Relaxed structures from a DFT study of an N vacancy near the interface of SiO2 on GaN(1-100)

They can include metastable forms and reference structures, such as a clean host or a free molecule. Learned potentials proposed many of the starting structures, and made any amorphous part.

A periodic cell (Ga160H8N159O140Si70, net moment 1 μB), relaxed in HSE06:
537
Lattice="12.7344 10.3688 0 -12.7344 10.3688 0 -0.7418 0.9081 25.2844" pbc="T T T"
N -1.842 4.689 0.431
Ga 1.441 13.013 0.449
N -1.842 15.067 0.416
Ga -1.831 2.715 0.604
N 4.571 4.816 0.646
N -11.271 10.027 0.605
Ga -1.819 13.094 0.602
N 1.4 15.052 0.632
N 4.576 15.211 0.645
Ga 1.39 18.403 0.605
Ga 1.405 2.782 0.701
N -5.022 4.605 0.71
N 1.393 4.74 0.681
Ga -1.802 7.926 0.665
Ga -4.997 8.014 0.705
Ga 7.73 8.015 0.687
Ga 1.372 8.058 0.677
N -1.883 9.883 0.684
N 10.852 9.88 0.655
N 4.571 10.018 0.733
N -5.024 14.974 0.7
Ga -1.8 18.295 0.669
Ga -8.189 8.041 0.811
Ga 4.532 8.049 0.753
N -8.111 9.998 0.835
Ga -8.14 13.231 0.816
Ga 4.602 13.265 0.844
N -5.035 9.984 0.913
N 7.685 9.986 0.894
Ga -5.001 13.06 0.942
O 1.376 9.936 1.006
Ga 7.732 13.06 0.951
Ga -0.214 0.229 1.502
Ga -0.26 5.408 1.486
N -0.198 12.535 1.541
Ga -3.396 15.727 1.543
Ga -0.227 15.756 1.453
N -0.223 2.18 1.583
Ga -3.398 5.355 1.555
Ga 2.969 5.474 1.6
N -3.394 7.305 1.634
N -0.198 7.359 1.613
Ga -0.279 10.609 1.604
Ga 2.943 15.818 1.58
N -3.403 17.677 1.624
N -0.18 17.722 1.588
Ga -6.564 5.426 1.661
Ga 6.167 5.423 1.651
N -6.575 7.367 1.693
N 2.924 7.42 1.672
N 6.139 7.372 1.665
Ga -9.748 10.637 1.696
Ga -3.398 10.578 1.743
Ga 9.339 10.574 1.722
Ga 2.987 10.651 1.688
N -3.328 12.522 1.727
N 9.405 12.517 1.736
N -9.752 12.588 1.693
N 2.977 12.578 1.652
N 2.912 17.771 1.671
Ga -6.588 10.626 1.843
Ga 6.116 10.622 1.804
N -6.616 12.564 1.838
N 6.119 12.56 1.845
N -0.228 15.143 3.341
Ga -0.225 2.813 3.424
N -3.389 4.766 3.426
N -0.232 4.776 3.361
N 2.968 4.804 3.438
Ga -0.213 7.999 3.45
Ga -0.206 13.183 3.387
N -3.389 15.14 3.416
N 2.967 15.164 3.426
Ga -0.202 18.36 3.421
N -0.208 20.328 3.377
Ga -3.363 2.813 3.528
Ga 2.966 2.846 3.509
Ga -6.58 7.992 3.53
Ga -3.388 7.965 3.475
Ga 2.944 8.026 3.503
Ga 6.148 7.993 3.509
Ga 9.345 7.963 3.463
N -3.393 9.924 3.542
N 9.346 9.921 3.522
N -9.771 9.969 3.502
N -0.242 9.96 3.451
N 2.978 9.98 3.506
Ga -3.361 13.188 3.522
Ga 2.952 13.208 3.477
N -6.583 15.167 3.491
N 6.153 15.161 3.498
Ga 2.937 18.378 3.498
N -6.59 9.942 3.616
N 6.135 9.943 3.583
Ga -6.585 13.216 3.609
Ga 6.15 13.21 3.616
Ga 1.351 5.423 4.344
Ga -1.786 15.778 4.338
Ga 1.351 15.784 4.334
N -1.774 2.171 4.416
N 1.357 2.196 4.383
Ga -4.969 5.414 4.396
Ga -1.793 5.409 4.355
Ga 4.546 5.437 4.401
N -8.199 7.377 4.424
N -4.976 7.359 4.426
N -1.787 7.357 4.402
N 1.358 7.375 4.415
N 4.539 7.381 4.423
N 7.753 7.363 4.411
Ga -11.384 10.607 4.372
Ga -1.794 10.593 4.42
Ga 1.354 10.606 4.378
Ga 7.76 10.588 4.439
Ga 10.959 10.581 4.378
N -1.767 12.55 4.403
N -4.959 12.552 4.449
N 1.357 12.562 4.373
Ga -4.967 15.787 4.387
Ga 4.541 15.799 4.395
N -1.781 17.729 4.383
N 1.354 17.737 4.413
Ga -8.199 10.608 4.46
Ga -4.973 10.592 4.462
Ga 4.54 10.614 4.459
N 7.775 12.547 4.452
N -8.197 12.565 4.459
N 4.53 12.568 4.451
Ga -1.795 2.821 6.24
Ga 1.361 2.829 6.22
N -4.974 4.779 6.236
N -1.799 4.778 6.206
N 1.363 4.786 6.195
N 4.558 4.79 6.238
Ga -1.785 8.002 6.243
Ga 7.754 8.004 6.25
N -11.369 9.966 6.213
N -1.795 9.956 6.25
N 1.369 9.968 6.221
N 10.948 9.955 6.22
Ga -1.791 13.196 6.23
Ga 1.362 13.197 6.21
N -4.974 15.151 6.229
N -1.798 15.152 6.194
N 1.362 15.153 6.188
N 4.556 15.16 6.237
Ga -1.781 18.369 6.227
Ga 1.368 18.379 6.247
Ga -8.193 8.01 6.265
Ga -4.98 8.004 6.263
Ga 1.37 8.013 6.252
Ga 4.546 8.013 6.264
N -8.193 9.962 6.275
N -4.98 9.957 6.284
N 4.548 9.964 6.274
N 7.753 9.956 6.265
Ga -8.183 13.205 6.274
Ga -4.969 13.197 6.271
Ga 4.547 13.206 6.267
Ga 7.765 13.193 6.273
Ga -0.218 5.421 7.148
Ga 2.95 5.428 7.137
Ga 9.359 10.598 7.149
N -9.786 12.559 7.147
N 2.948 12.56 7.143
Ga -6.57 15.792 7.149
Ga -3.378 15.786 7.148
Ga -0.218 15.79 7.143
Ga 2.948 15.796 7.134
Ga 6.161 15.79 7.15
N -3.373 17.738 7.149
N -0.216 2.185 7.158
Ga -3.38 5.414 7.157
N -6.591 7.373 7.168
N -3.374 7.366 7.162
N -0.2 7.374 7.204
N 2.953 7.38 7.2
N 6.147 7.373 7.163
Ga -9.79 10.604 7.162
Ga -6.59 10.602 7.164
Ga -3.38 10.602 7.17
Ga -0.207 10.601 7.161
Ga 2.949 10.605 7.162
Ga 6.15 10.603 7.159
N -6.573 12.56 7.163
N -3.377 12.559 7.18
N -0.215 12.557 7.152
N 6.158 12.561 7.161
N 9.355 12.555 7.184
N -0.202 17.742 7.2
N 2.949 17.748 7.201
Ga -0.209 20.967 7.155
Ga -0.224 2.831 8.982
N -3.381 4.78 8.999
N -0.22 4.789 8.991
N 2.954 4.791 8.97
Ga -6.595 8.011 9.005
Ga -3.366 8.012 8.991
Ga 6.143 8.012 9
N -9.781 9.967 8.991
N -6.593 9.962 8.986
N -3.385 9.968 8.998
N -0.205 9.962 8.993
N 2.956 9.967 8.99
N 6.146 9.963 8.98
N 9.352 9.968 8.982
Ga -9.776 13.202 8.968
Ga -6.57 13.206 8.99
Ga -3.391 13.201 9.017
Ga -0.224 13.202 8.976
Ga 2.958 13.203 8.964
Ga 6.164 13.206 8.989
Ga 9.343 13.198 9.021
N -6.565 15.159 8.989
N -3.381 15.151 8.992
N -0.222 15.159 8.988
N 2.952 15.161 8.968
N 6.169 15.159 8.991
Ga -3.365 18.38 8.98
N -0.206 20.33 8.988
Ga -0.181 8.014 9.056
Ga 2.956 8.022 9.055
Ga -0.182 18.381 9.052
Ga 2.954 18.39 9.055
N -1.801 2.197 9.94
N 1.368 2.175 9.863
Ga -4.967 5.403 9.934
Ga -1.804 5.41 9.949
Ga 4.558 5.438 9.871
Ga 1.371 5.452 9.906
N -4.973 7.356 9.86
N 7.764 7.356 9.855
Ga -11.358 10.578 9.934
Ga -8.187 10.591 9.907
Ga -5.001 10.622 9.874
Ga -1.789 10.607 9.908
Ga 1.379 10.58 9.933
Ga 4.551 10.592 9.902
Ga 7.738 10.621 9.869
Ga 10.944 10.605 9.903
N 1.368 12.546 9.858
N -8.17 12.552 9.865
N -4.994 12.579 9.947
N -1.8 12.568 9.937
N 4.564 12.553 9.863
N 7.739 12.578 9.949
Ga -4.966 15.772 9.931
Ga -1.807 15.779 9.947
Ga 1.369 15.821 9.904
Ga 4.555 15.807 9.872
N -1.784 17.733 9.945
N -8.188 7.388 9.979
N -1.781 7.365 9.951
N 4.551 7.388 9.973
N 1.4 7.398 10.076
N 1.398 17.766 10.076
Ga 1.377 2.87 11.639
Ga -4.962 8.035 11.643
Ga 7.774 8.031 11.64
Ga 1.376 13.24 11.634
N 1.363 4.834 11.716
N 4.562 4.802 11.674
N -8.204 9.958 11.726
N -5.016 9.979 11.671
N -1.785 9.955 11.723
N 4.533 9.959 11.721
N 7.723 9.976 11.667
N 10.947 9.951 11.717
Ga -8.181 13.214 11.663
Ga 4.553 13.214 11.661
N 1.362 15.203 11.714
N 4.561 15.171 11.674
Ga -1.792 2.848 11.777
N -4.944 4.775 11.797
N -1.825 4.796 11.801
Ga -8.16 8.023 11.844
Ga -1.775 8.008 11.772
Ga 4.577 8.025 11.835
N -11.35 9.931 11.758
N 1.385 9.934 11.755
Ga -5.02 13.202 11.807
Ga -1.793 13.217 11.773
Ga 7.715 13.201 11.81
N -4.947 15.144 11.792
N -1.83 15.165 11.803
Ga -1.779 18.371 11.767
Ga 1.411 8.015 12.009
Ga 1.411 18.381 12.011
N -9.783 12.593 12.517
N 2.949 12.597 12.514
N -0.164 2.147 12.615
N -6.484 7.332 12.605
N 6.25 7.333 12.603
N -3.413 7.427 12.643
Ga -3.41 10.583 12.587
Ga 9.326 10.579 12.585
N -3.397 12.516 12.634
N -0.164 12.519 12.611
N 9.339 12.513 12.636
Ga -6.587 15.745 12.645
Ga 6.147 15.744 12.647
N -3.414 17.786 12.645
Ga -0.211 5.373 12.747
Ga 2.986 5.412 12.652
Ga -6.602 10.545 12.663
Ga -0.201 10.55 12.687
Ga 6.136 10.545 12.656
Ga -9.775 10.613 12.716
Ga 2.962 10.616 12.71
N -6.641 12.509 12.718
N 6.092 12.507 12.718
Ga -0.214 15.738 12.743
Ga 2.985 15.781 12.653
Ga -0.205 20.915 12.686
Ga -3.387 5.447 12.806
Ga -3.396 15.804 12.815
N -0.24 7.328 12.909
N -0.243 17.693 12.899
N 3.103 7.376 13.089
N 3.104 17.739 13.106
H -3.371 12.789 13.616
H 9.367 12.78 13.62
O 2.894 4.444 14.149
Si 0.046 2.767 14.243
O -0.168 4.347 14.246
Si -6.359 7.964 14.249
Si 6.374 7.968 14.246
Si -3.517 8.185 14.248
O -6.64 9.533 14.181
O 6.098 9.537 14.177
O -3.578 9.777 14.182
O 9.165 9.77 14.18
H -9.848 10.273 14.198
H 2.886 10.281 14.191
Si 0.04 13.135 14.24
Si -9.834 13.229 14.159
Si 2.894 13.231 14.155
O -0.187 14.713 14.246
O -6.742 14.778 14.175
O 2.885 14.815 14.15
O 5.982 14.772 14.171
Si -3.517 18.547 14.248
O -0.225 9.623 14.262
Si -6.973 13.209 14.322
Si 5.752 13.204 14.322
O -0.24 19.986 14.258
Si -0.585 8.088 14.513
Si -0.588 18.447 14.502
O -3.232 5.081 14.587
O -3.311 15.388 14.595
O 1.514 2.3 14.779
O -8.455 12.72 14.812
O 1.509 12.675 14.778
O 4.27 12.717 14.809
O -7.518 7.074 14.938
O 5.205 7.089 14.934
Si 3.632 7.503 14.865
O -4.903 7.603 14.882
O 7.828 7.603 14.882
O -2.128 7.769 14.933
Si 3.642 17.853 14.889
O -2.13 18.116 14.928
O -1.078 1.955 15.066
O -1.07 12.303 15.06
O -6.054 12.536 15.43
O 6.658 12.531 15.443
O -9.024 8.911 15.699
O 3.686 8.925 15.682
O 0.168 17.764 15.743
O 2.829 6.47 15.801
O 0.158 7.417 15.768
O 2.856 16.82 15.844
Si -3.363 4.754 16.154
Si -3.382 15.077 16.171
O -4.826 4.166 16.447
Si -1.36 2.341 16.605
O -2.332 3.597 16.607
Si -1.369 12.662 16.6
O -2.329 13.928 16.593
O -4.826 14.49 16.568
Si -5.504 13.072 16.845
Si 7.266 13.123 16.81
O -4.568 11.831 17.21
O 8.238 11.909 17.166
O -3.125 16.258 17.241
O 0.039 2.751 17.282
O -3.162 5.907 17.268
Si 3.899 9.15 17.291
Si -8.813 9.153 17.306
O 0.021 13.035 17.315
Si 2.784 6.408 17.428
Si 0.099 7.582 17.389
O -2.01 11.399 17.366
O 10.769 11.449 17.405
Si 0.106 17.97 17.36
Si 2.783 16.783 17.473
O 0.436 19.538 17.566
O 0.406 9.145 17.652
O -9.904 10.296 17.669
O 2.792 10.265 17.685
O 1.251 6.572 17.913
O 3.644 7.681 17.945
O 1.241 16.959 17.921
O -9.101 7.698 17.971
O -7.426 9.605 18.037
O 5.293 9.624 17.988
O -6.533 13.331 18.049
O 3.412 5.065 18.058
O 6.304 13.437 18.052
O -1.25 7.271 18.191
Si -3.387 11.484 18.207
Si 9.363 11.501 18.203
O 3.401 15.458 18.153
O -1.254 17.692 18.158
Si -11.271 9.992 18.483
Si -2.628 6.563 18.637
Si 1.461 9.95 18.551
Si -2.62 16.955 18.599
Si 0.451 2.51 18.822
O 9.036 10.08 18.809
O -3.662 10.091 18.895
Si 0.442 12.836 18.858
O 1.682 3.441 19.134
O -11.913 11.335 19.053
O 0.831 11.3 19.138
O 1.663 13.795 19.136
O -3.797 17.938 19.095
O -3.779 7.566 19.159
Si 3.088 4.125 19.342
O -3.287 12.702 19.27
O 9.439 12.654 19.334
Si 3.11 14.392 19.344
O 4.178 13.195 19.387
Si 5.768 12.982 19.495
Si -7.092 9.871 19.629
Si 5.659 9.911 19.567
Si -6.991 12.983 19.551
O -8.553 13.346 19.579
O 1.904 8.959 19.728
O 6.127 11.442 19.744
O 1.855 19.384 19.682
O -0.752 2.944 19.786
Si 8.56 8.943 19.828
O -6.74 11.428 19.849
O -0.753 13.292 19.825
O -2.31 5.626 19.943
Si -4.144 8.942 19.896
O -2.302 16.047 19.926
O 6.947 9.026 20.038
O -5.759 9.049 20.099
Si -2.118 2.416 20.439
Si -2.168 12.837 20.43
O -8.405 9.56 20.546
O 4.338 9.725 20.498
O 2.973 4.99 20.689
O -6.213 13.807 20.716
O 6.403 13.814 20.737
Si -9.808 8.783 20.847
O 3.135 15.054 20.808
Si 2.971 8.947 20.928
O 3.312 17.607 20.928
O 10.891 11.298 20.968
O -1.989 11.373 21.032
O -4.563 5.349 21.171
O 5.443 5.774 21.201
O 9.435 9.112 21.199
O -4.579 15.812 21.16
O 5.482 16.204 21.237
Si -2.964 5.097 21.335
O 3.457 7.468 21.253
O -3.243 9.088 21.257
Si -2.983 15.538 21.312
O -2.625 3.52 21.495
O -2.678 13.956 21.462
Si -6.024 15.186 21.532
Si 3.884 16.262 21.535
Si 3.871 5.973 21.565
Si 6.699 15.175 21.551
O -0.557 9.251 21.79
Si -2.005 9.982 21.832
O -0.668 19.371 21.77
Si -2.014 20.291 21.79
O -10.668 9.162 22.148
O 2.111 9.526 22.151
O -2.383 5.771 22.723
O -2.385 16.182 22.705
Si 0.645 9.695 22.828
Si 0.586 19.668 22.79
O 3.503 5.694 23.132
O -12.411 10.884 23.119
O 0.342 11.3 23.087
O 3.489 16.156 23.114
O -6.012 15.06 23.154
O 6.713 15.054 23.172
O 10.538 10.419 23.31
O -2.158 10.416 23.376
Si 1.337 12.529 23.472
O 2.692 11.581 23.655
O 8.228 11.027 23.831
O -4.495 11.04 23.854
O -7.292 11.067 23.901
O 5.451 11.126 23.865
O -10.097 11.258 23.858
O -4.456 6.609 23.973
O -4.466 16.985 23.966
Si -2.851 6.457 24.122
O -7.1 6.812 24.144
O 5.617 6.802 24.138
Si -2.86 16.846 24.114
O 0.551 18.805 24.149
O 0.584 8.835 24.178
Si -5.828 5.852 24.266
Si -2.965 11.403 24.324
Si 9.758 11.391 24.294
Si -11.63 11.656 24.271
Si -5.834 16.223 24.255
O -2.625 2.583 24.378
O 0.8 2.849 24.38
Si 4.029 6.572 24.374
O -2.257 7.901 24.398
Si 4.062 11.767 24.449
O -2.616 12.964 24.374
Si 4.044 16.982 24.378
O -2.297 18.3 24.386
O 3.433 8.039 24.505
O -9.251 8.091 24.524
H -5.695 8.732 24.474
H 7.018 8.731 24.456
Si 6.885 11.55 24.541
Si -8.694 11.659 24.513
Si -5.859 11.535 24.554
O -8.645 13.25 24.561
O 4.196 13.354 24.574
O -5.769 13.108 24.661
O 7.026 13.116 24.667
H 0.682 5.956 24.992
H 0.688 16.36 24.975
